Relaxed structures: P63/mmc MnTe(10-10) on Pm-3m BaSnO3(100)

3 cells of MnTe(10-10) on 5 of BaSnO3(100), with [1-210] along [010]; the film is strained by +4.6% and +0.3% in the plane and −1.6% along its normal. The learned potential PET-MAD placed the film on the substrate, for up to three pairs of terminations. DFT then relaxed up to 6 Å on each side of the interface, with the rest of the substrate held and the rest of the film rigid, and the same atoms of each slab alone.

The interface (25 Ba, 42 Mn, 75 O, 25 Sn and 42 Te atoms), relaxed in r2SCAN+rVV10:
209
Lattice="4.1233 0 0 0 20.6164 0 0 0 60.48" pbc="T T F"
O 2.059 2.06 7.653
O 2.059 6.183 7.653
O 2.059 10.307 7.653
O 2.059 14.43 7.653
O 2.059 18.553 7.653
Ba 0.001 -0.001 7.777
Ba 0.001 4.122 7.777
Ba 0.001 8.245 7.777
Ba 0.001 12.369 7.777
Ba 0.001 16.492 7.777
O 2.062 -0.002 9.714
O 0 2.06 9.714
Sn 2.061 2.059 9.692
O 2.062 4.122 9.714
O 0 6.183 9.714
Sn 2.061 6.183 9.692
O 2.062 8.245 9.714
O 0 10.307 9.714
Sn 2.061 10.306 9.692
O 2.062 12.368 9.714
O 0 14.43 9.714
Sn 2.061 14.429 9.692
O 2.062 16.491 9.714
O 0 18.553 9.714
Sn 2.061 18.552 9.692
O 2.061 2.062 11.763
Ba 4.121 4.12 11.792
O 2.061 6.185 11.763
Ba 4.121 8.244 11.792
O 2.061 10.309 11.763
Ba 4.121 12.367 11.792
O 2.061 14.432 11.763
Ba 4.121 16.49 11.792
O 2.061 18.555 11.763
Ba 4.121 20.614 11.792
O 2.062 0 13.826
O 0 2.062 13.826
Sn 2.062 2.062 13.826
O 2.062 4.123 13.826
O 0 6.185 13.826
Sn 2.062 6.185 13.826
O 2.062 8.246 13.826
O 0 10.308 13.826
Sn 2.062 10.308 13.826
O 2.062 12.37 13.826
O 0 14.431 13.826
Sn 2.062 14.431 13.826
O 2.062 16.493 13.826
O 0 18.555 13.826
Sn 2.062 18.555 13.826
Ba 0 0 15.888
O 2.062 2.062 15.888
Ba 0 4.123 15.888
O 2.062 6.185 15.888
Ba 0 8.246 15.888
O 2.062 10.308 15.888
Ba 0 12.37 15.888
O 2.062 14.431 15.888
Ba 0 16.493 15.888
O 2.062 18.555 15.888
O 2.062 0 17.95
O 0 2.062 17.95
Sn 2.062 2.062 17.95
O 2.062 4.123 17.95
O 0 6.185 17.95
Sn 2.062 6.185 17.95
O 2.062 8.246 17.95
O 0 10.308 17.95
Sn 2.062 10.308 17.95
O 2.062 12.37 17.95
O 0 14.431 17.95
Sn 2.062 14.431 17.95
O 2.062 16.493 17.95
O 0 18.555 17.95
Sn 2.062 18.555 17.95
Ba 0 0 20.011
O 2.062 2.062 20.011
Ba 0 4.123 20.011
O 2.062 6.185 20.011
Ba 0 8.246 20.011
O 2.062 10.308 20.011
Ba 0 12.37 20.011
O 2.062 14.431 20.011
Ba 0 16.493 20.011
O 2.062 18.555 20.011
O 2.063 0.001 22.053
O 0.001 2.067 22.081
Sn 2.062 2.057 22.071
O 2.063 4.122 22.082
O 0.001 6.184 22.073
Sn 2.062 6.189 22.065
O 2.062 8.251 22.059
O 0.001 10.309 22.082
Sn 2.062 10.309 22.067
O 2.062 12.368 22.06
O 0.001 14.434 22.074
Sn 2.062 14.429 22.065
O 2.063 16.496 22.083
O 0.001 18.551 22.081
Sn 2.062 18.561 22.071
O 2.063 2.007 24.137
O 2.062 6.231 24.122
O 2.063 10.309 24.131
O 2.063 14.389 24.123
O 2.063 18.612 24.137
Ba 0.001 0.001 24.196
Ba 0.001 4.113 24.158
Ba 0.001 8.265 24.174
Ba 0.001 12.354 24.174
Ba 0.001 16.506 24.159
O 2.063 4.148 26.001
O 2.063 16.472 26.004
Sn 2.063 6.189 26.136
O 0.001 10.309 26.12
Sn 2.063 14.43 26.138
O 0.001 2.088 26.195
Sn 2.063 2.064 26.166
O 2.063 8.224 26.161
Sn 2.063 10.309 26.163
O 2.063 12.395 26.161
O 0.001 18.533 26.194
Sn 2.063 18.556 26.167
O 2.063 0.002 26.271
O 0.001 6.153 26.377
O 0.001 14.467 26.383
Te 2.067 3.283 29.076
Te 2.067 10.318 29.125
Te 2.069 17.354 29.075
Mn 0.006 4.893 30.19
Mn 0.008 15.742 30.183
Mn 0.006 8.729 30.27
Mn 0.006 11.91 30.268
Mn 0.006 1.851 30.358
Mn 0.007 18.785 30.36
Te 2.068 6.823 31.161
Te 2.068 13.814 31.157
Te 2.068 0.009 31.32
Te 0.005 10.319 32.628
Te 0.005 3.473 32.655
Te 0.006 17.16 32.653
Mn 2.067 1.712 33.722
Mn 2.066 5.194 33.682
Mn 2.066 8.568 33.702
Mn 2.066 12.067 33.703
Mn 2.067 15.439 33.681
Mn 2.066 18.921 33.722
Te 0.005 0.009 34.862
Te 0.005 6.881 34.862
Te 0.005 13.753 34.862
Te 2.067 3.445 36.044
Te 2.067 10.317 36.044
Te 2.067 17.189 36.044
Mn 0.004 1.726 37.205
Mn 0.006 5.163 37.204
Mn 0.004 8.599 37.205
Mn 0.006 12.035 37.204
Mn 0.004 15.471 37.205
Mn 0.006 18.907 37.204
Te 2.067 0.009 38.365
Te 2.067 6.881 38.365
Te 2.067 13.753 38.365
Te 0.005 3.445 39.547
Te 0.005 10.317 39.547
Te 0.005 17.189 39.547
Mn 2.066 1.726 40.708
Mn 2.068 5.163 40.707
Mn 2.066 8.599 40.708
Mn 2.068 12.035 40.707
Mn 2.066 15.471 40.708
Mn 2.068 18.907 40.707
Te 0.005 0.009 41.869
Te 0.005 6.881 41.869
Te 0.005 13.753 41.869
Te 2.067 3.445 43.051
Te 2.067 10.317 43.051
Te 2.067 17.189 43.051
Mn 0.004 1.726 44.212
Mn 0.006 5.163 44.211
Mn 0.004 8.599 44.212
Mn 0.006 12.035 44.211
Mn 0.004 15.471 44.212
Mn 0.006 18.907 44.211
Te 2.067 0.009 45.373
Te 2.067 6.881 45.373
Te 2.067 13.753 45.373
Te 0.005 3.445 46.554
Te 0.005 10.317 46.554
Te 0.005 17.189 46.554
Mn 2.063 1.752 47.78
Mn 2.066 5.145 47.778
Mn 2.063 8.624 47.78
Mn 2.066 12.017 47.778
Mn 2.063 15.496 47.78
Mn 2.066 18.889 47.778
Te 0.005 0.009 48.884
Te 0.005 6.881 48.884
Te 0.005 13.753 48.884
Te 2.071 3.445 50.336
Te 2.071 10.317 50.336
Te 2.071 17.189 50.336
Mn 0.011 1.532 51.325
Mn 0.015 5.361 51.327
Mn 0.011 8.404 51.325
Mn 0.015 12.233 51.327
Mn 0.011 15.277 51.325
Mn 0.015 19.105 51.327
Te 2.077 0.011 52.693
Te 2.077 6.883 52.693
Te 2.077 13.755 52.693

The strained slab of P63/mmc MnTe(10-10) alone (42 Mn and 42 Te atoms), relaxed in r2SCAN+rVV10:
84
Lattice="4.1233 0 0 0 20.6164 0 0 0 38.4" pbc="T T F"
Te 2.071 3.442 7.42
Te 2.072 10.316 7.42
Te 2.067 17.187 7.422
Mn 0.008 1.961 8.729
Mn 0.009 4.925 8.729
Mn 0.01 8.834 8.729
Mn 0.009 11.797 8.729
Mn 0.006 15.705 8.731
Mn 0.006 18.669 8.731
Te 2.068 0.007 9.651
Te 2.068 6.879 9.65
Te 2.068 13.751 9.652
Te 0.006 3.442 11.116
Te 0.007 10.315 11.116
Te 0.005 17.186 11.117
Mn 2.067 1.676 12.146
Mn 2.067 5.208 12.145
Mn 2.068 8.549 12.146
Mn 2.068 12.08 12.146
Mn 2.067 15.42 12.147
Mn 2.067 18.953 12.146
Te 0.006 0.005 13.354
Te 0.006 6.877 13.354
Te 0.006 13.749 13.354
Te 2.068 3.441 14.536
Te 2.068 10.313 14.536
Te 2.068 17.186 14.536
Mn 0.005 1.723 15.697
Mn 0.007 5.159 15.697
Mn 0.005 8.595 15.697
Mn 0.007 12.032 15.697
Mn 0.005 15.467 15.697
Mn 0.007 18.904 15.697
Te 2.068 0.005 16.858
Te 2.068 6.877 16.858
Te 2.068 13.749 16.858
Te 0.006 3.441 18.04
Te 0.006 10.313 18.04
Te 0.006 17.186 18.04
Mn 2.067 1.723 19.201
Mn 2.069 5.159 19.2
Mn 2.067 8.595 19.201
Mn 2.069 12.032 19.2
Mn 2.067 15.467 19.201
Mn 2.069 18.904 19.2
Te 0.006 0.005 20.361
Te 0.006 6.877 20.361
Te 0.006 13.749 20.361
Te 2.068 3.441 21.543
Te 2.068 10.313 21.543
Te 2.068 17.186 21.543
Mn 0.005 1.723 22.704
Mn 0.007 5.159 22.703
Mn 0.005 8.595 22.704
Mn 0.007 12.032 22.703
Mn 0.005 15.467 22.704
Mn 0.007 18.904 22.703
Te 2.068 0.005 23.865
Te 2.068 6.877 23.865
Te 2.068 13.749 23.865
Te 0.006 3.441 25.047
Te 0.006 10.313 25.047
Te 0.006 17.186 25.047
Mn 2.064 1.749 26.273
Mn 2.067 5.141 26.271
Mn 2.064 8.621 26.273
Mn 2.067 12.014 26.271
Mn 2.064 15.493 26.273
Mn 2.067 18.886 26.271
Te 0.006 0.006 27.376
Te 0.006 6.878 27.376
Te 0.006 13.75 27.376
Te 2.071 3.441 28.828
Te 2.071 10.313 28.828
Te 2.071 17.185 28.828
Mn 0.013 1.529 29.817
Mn 0.016 5.357 29.82
Mn 0.013 8.401 29.817
Mn 0.016 12.229 29.82
Mn 0.013 15.273 29.817
Mn 0.016 19.102 29.82
Te 2.078 0.008 31.186
Te 2.078 6.88 31.186
Te 2.078 13.752 31.186

The interface (25 Ba, 42 Mn, 75 O, 25 Sn and 42 Te atoms), relaxed in r2SCAN+rVV10:
209
Lattice="4.1233 0 0 0 20.6164 0 0 0 60.48" pbc="T T F"
O 2.064 -0.002 7.363
Sn 2.06 2.06 7.382
O 4.122 2.059 7.363
O 2.064 4.122 7.363
Sn 2.06 6.184 7.382
O 4.122 6.182 7.363
O 2.064 8.245 7.363
Sn 2.06 10.307 7.382
O 4.122 10.306 7.363
O 2.064 12.368 7.363
Sn 2.06 14.43 7.382
O 4.122 14.429 7.363
O 2.064 16.491 7.363
Sn 2.06 18.553 7.382
O 4.122 18.552 7.363
O 2.062 2.061 9.408
Ba 4.122 4.12 9.354
O 2.062 6.184 9.408
Ba 4.122 8.243 9.354
O 2.062 10.307 9.408
Ba 4.122 12.366 9.354
O 2.062 14.43 9.408
Ba 4.122 16.49 9.354
O 2.062 18.554 9.408
Ba 4.122 20.613 9.354
O 2.064 -0.002 11.465
O 0.001 2.061 11.464
Sn 2.062 2.06 11.47
O 2.064 4.122 11.465
O 0.001 6.184 11.464
Sn 2.062 6.183 11.47
O 2.064 8.245 11.465
O 0.001 10.308 11.464
Sn 2.062 10.306 11.47
O 2.064 12.368 11.465
O 0.001 14.431 11.464
Sn 2.062 14.43 11.47
O 2.064 16.491 11.465
O 0.001 18.554 11.464
Sn 2.062 18.553 11.47
Ba 0 0 13.524
O 2.062 2.062 13.524
Ba 0 4.123 13.524
O 2.062 6.185 13.524
Ba 0 8.246 13.524
O 2.062 10.308 13.524
Ba 0 12.37 13.524
O 2.062 14.431 13.524
Ba 0 16.493 13.524
O 2.062 18.555 13.524
O 2.062 0 15.586
O 0 2.062 15.586
Sn 2.062 2.062 15.586
O 2.062 4.123 15.586
O 0 6.185 15.586
Sn 2.062 6.185 15.586
O 2.062 8.246 15.586
O 0 10.308 15.586
Sn 2.062 10.308 15.586
O 2.062 12.37 15.586
O 0 14.431 15.586
Sn 2.062 14.431 15.586
O 2.062 16.493 15.586
O 0 18.555 15.586
Sn 2.062 18.555 15.586
Ba 0 0 17.648
O 2.062 2.062 17.648
Ba 0 4.123 17.648
O 2.062 6.185 17.648
Ba 0 8.246 17.648
O 2.062 10.308 17.648
Ba 0 12.37 17.648
O 2.062 14.431 17.648
Ba 0 16.493 17.648
O 2.062 18.555 17.648
O 2.062 0 19.709
O 0 2.062 19.709
Sn 2.062 2.062 19.709
O 2.062 4.123 19.709
O 0 6.185 19.709
Sn 2.062 6.185 19.709
O 2.062 8.246 19.709
O 0 10.308 19.709
Sn 2.062 10.308 19.709
O 2.062 12.37 19.709
O 0 14.431 19.709
Sn 2.062 14.431 19.709
O 2.062 16.493 19.709
O 0 18.555 19.709
Sn 2.062 18.555 19.709
Ba 0 0.002 21.753
O 2.062 2.063 21.772
Ba 0 4.122 21.752
O 2.062 6.18 21.769
Ba 0 8.247 21.752
O 2.062 10.312 21.769
Ba 0 12.371 21.751
O 2.062 14.431 21.77
Ba 0 16.493 21.752
O 2.062 18.557 21.769
O 2.062 0 23.821
O 0 2.059 23.82
O 2.062 4.122 23.826
O 0.001 6.186 23.817
Sn 2.062 6.187 23.846
O 2.062 8.246 23.808
O 0 10.306 23.815
Sn 2.062 10.305 23.847
O 2.062 12.372 23.823
O 0 14.44 23.817
O 2.062 16.496 23.816
O 0 18.556 23.82
Sn 2.062 18.556 23.845
Sn 2.062 2.059 23.853
Sn 2.062 14.438 23.85
Ba 0 12.374 25.744
Ba 0 4.123 25.756
Ba 0.001 8.244 25.772
Ba 0 16.506 25.776
Ba 4.123 20.611 25.773
O 2.062 2.053 25.896
O 2.063 6.204 25.881
O 2.062 10.287 25.884
O 2.062 14.451 25.89
O 2.063 18.55 25.881
Te 0.001 18.861 29.236
Te 0.002 5.184 29.303
Te 0 11.98 29.354
Mn 2.061 20.376 30.541
Mn 2.063 3.641 30.566
Mn 2.062 6.649 30.602
Mn 2.061 10.49 30.616
Mn 2.061 13.516 30.592
Mn 2.062 17.385 30.563
Te 0 1.697 31.465
Te 0 8.568 31.524
Te 0 15.456 31.489
Te 2.061 18.889 32.936
Te 2.062 5.128 32.956
Te 2.061 12.018 32.97
Mn 4.122 0.023 33.983
Mn 0 3.381 33.991
Mn 4.122 6.888 34.003
Mn 4.123 10.261 34.008
Mn 4.122 13.771 34
Mn 4.123 17.134 33.989
Te 2.061 1.704 35.154
Te 2.061 8.576 35.154
Te 2.061 15.448 35.154
Te 4.123 5.14 36.336
Te 4.123 12.012 36.336
Te 4.123 18.884 36.336
Mn 2.06 3.422 37.497
Mn 2.062 6.859 37.496
Mn 2.06 10.294 37.497
Mn 2.062 13.731 37.496
Mn 2.06 17.166 37.497
Mn 2.062 20.603 37.496
Te 0 1.704 38.657
Te 0 8.576 38.657
Te 0 15.448 38.657
Te 2.061 5.14 39.839
Te 2.061 12.012 39.839
Te 2.061 18.884 39.839
Mn 4.122 3.422 41
Mn 0.001 6.859 41
Mn 4.122 10.294 41
Mn 0.001 13.731 41
Mn 4.122 17.166 41
Mn 0.001 20.603 41
Te 2.061 1.704 42.161
Te 2.061 8.576 42.161
Te 2.061 15.448 42.161
Te 4.123 5.14 43.343
Te 4.123 12.012 43.343
Te 4.123 18.884 43.343
Mn 2.06 3.422 44.504
Mn 2.062 6.859 44.503
Mn 2.06 10.294 44.504
Mn 2.062 13.731 44.503
Mn 2.06 17.166 44.504
Mn 2.062 20.603 44.503
Te 0 1.704 45.665
Te 0 8.576 45.665
Te 0 15.448 45.665
Te 2.061 5.14 46.846
Te 2.061 12.012 46.846
Te 2.061 18.884 46.846
Mn 4.12 3.448 48.072
Mn 4.122 6.841 48.071
Mn 4.12 10.32 48.072
Mn 4.122 13.713 48.071
Mn 4.12 17.192 48.072
Mn 4.122 20.585 48.071
Te 2.061 1.705 49.176
Te 2.061 8.577 49.176
Te 2.061 15.449 49.176
Te 0.003 5.14 50.628
Te 0.003 12.012 50.628
Te 0.003 18.884 50.628
Mn 2.071 0.184 51.619
Mn 2.068 3.228 51.617
Mn 2.071 7.056 51.619
Mn 2.068 10.1 51.617
Mn 2.071 13.928 51.619
Mn 2.068 16.972 51.617
Te 0.01 1.707 52.985
Te 0.01 8.579 52.985
Te 0.01 15.451 52.985
